Relaxed surfaces of WTa (P4/nmm)

Miller indices refer to the conventional cell with roughly a = 3.2 Å, c = 6.4 Å. A slab's termination, or an adsorbate's site, needn't be the most stable one. Unless it was free, the lattice is the bulk crystal's, which may come from another functional.

A (110) slab (14 Ta and 14 W atoms), relaxed in r2SCAN:
28
Lattice="4.537 0 0 0 6.5412 0 0 0 28.511" pbc="T T F"
W 0 0.752 7.543
Ta 2.269 2.376 7.462
Ta 0 4.165 7.462
W 2.269 5.79 7.543
W 2.269 0.783 9.713
Ta 0 2.421 9.705
Ta 2.269 4.12 9.705
W 0 5.758 9.713
W 0 0.772 11.988
Ta 2.269 2.412 11.991
Ta 0 4.129 11.991
W 2.269 5.769 11.988
W 2.269 0.77 14.256
Ta 0 2.41 14.256
Ta 2.269 4.131 14.256
W 0 5.772 14.256
W 0 0.772 16.523
Ta 2.269 2.412 16.52
Ta 0 4.129 16.52
W 2.269 5.769 16.523
W 2.269 0.783 18.798
Ta 0 2.421 18.806
Ta 2.269 4.12 18.806
W 0 5.758 18.798
W 0 0.752 20.968
Ta 2.269 2.376 21.049
Ta 0 4.165 21.049
W 2.269 5.79 20.968

A (102) slab (14 Ta and 14 W atoms), relaxed in r2SCAN:
28
Lattice="3.2082 0 0 0 9.1628 0 0 0 28.7087" pbc="T T F"
Ta 2.406 2.293 7.48
Ta 0.802 4.708 7.517
W 0.802 0.011 7.575
W 2.406 7 7.619
Ta 2.406 0.073 9.773
Ta 0.802 2.414 9.779
W 2.406 4.702 9.777
W 0.802 6.926 9.761
W 0.802 4.662 12.026
Ta 2.406 6.952 12.046
Ta 0.802 0.154 12.103
W 2.406 2.451 12.087
W 0.802 2.412 14.319
Ta 2.406 4.706 14.32
W 2.406 0.188 14.389
Ta 0.802 7.057 14.389
W 0.802 0.149 16.622
Ta 2.406 2.446 16.606
Ta 0.802 4.811 16.663
W 2.406 7.101 16.682
Ta 2.406 0.186 18.93
Ta 0.802 2.527 18.936
W 2.406 4.836 18.948
W 0.802 7.06 18.932
W 2.406 2.589 21.134
W 0.802 4.763 21.09
Ta 0.802 0.307 21.229
Ta 2.406 7.055 21.192

A (001) slab (4 Ta and 4 W atoms), relaxed in r2SCAN:
8
Lattice="3.2082 0 0 0 3.2082 0 0 0 26.2608" pbc="T T F"
Ta 2.406 2.406 7.558
W 0.802 0.802 9.062
W 2.406 2.406 10.643
Ta 0.802 0.802 12.292
Ta 2.406 2.406 13.969
W 0.802 0.802 15.618
W 2.406 2.406 17.199
Ta 0.802 0.802 18.703

A (101) slab (10 Ta and 10 W atoms), relaxed in r2SCAN:
20
Lattice="3.2082 0 0 0 7.2856 0 0 0 28.5396" pbc="T T F"
W 2.406 4.258 7.747
Ta 0.802 2.118 8.134
Ta 2.406 7.096 8.742
W 0.802 4.876 9.632
W 2.406 2.734 10.34
Ta 0.802 0.566 10.999
Ta 2.406 5.616 11.761
W 0.802 3.404 12.463
W 2.406 1.301 13.198
Ta 0.802 6.408 13.929
Ta 2.406 4.147 14.61
W 0.802 1.969 15.342
W 2.406 7.151 16.076
Ta 0.802 4.939 16.779
Ta 2.406 2.704 17.541
W 0.802 0.536 18.199
W 2.406 5.679 18.907
Ta 0.802 3.459 19.798
Ta 2.406 1.151 20.405
W 0.802 6.297 20.793

A (103) slab (14 Ta and 14 W atoms), relaxed in r2SCAN:
28
Lattice="3.2082 0 0 0 11.6369 0 0 0 27.0011" pbc="T T F"
Ta 0.802 1.796 7.648
W 2.406 3.935 8.028
W 0.802 6.056 8.413
Ta 2.406 8.293 8.713
Ta 0.802 10.609 9.181
W 2.406 1.264 9.723
W 0.802 3.466 10.151
Ta 2.406 5.725 10.596
Ta 0.802 8.006 11.023
W 2.406 10.228 11.448
W 0.802 0.773 11.882
Ta 2.406 3.047 12.371
Ta 0.802 5.357 12.893
W 2.406 7.601 13.333
W 0.802 9.76 13.668
Ta 2.406 0.367 14.109
Ta 0.802 2.677 14.631
W 2.406 4.951 15.12
W 0.802 7.132 15.553
Ta 2.406 9.355 15.978
Ta 0.802 -0.001 16.405
W 2.406 2.258 16.85
W 0.802 4.46 17.278
Ta 2.406 6.752 17.821
Ta 0.802 9.068 18.288
W 2.406 11.305 18.588
W 0.802 1.789 18.973
Ta 2.406 3.928 19.353
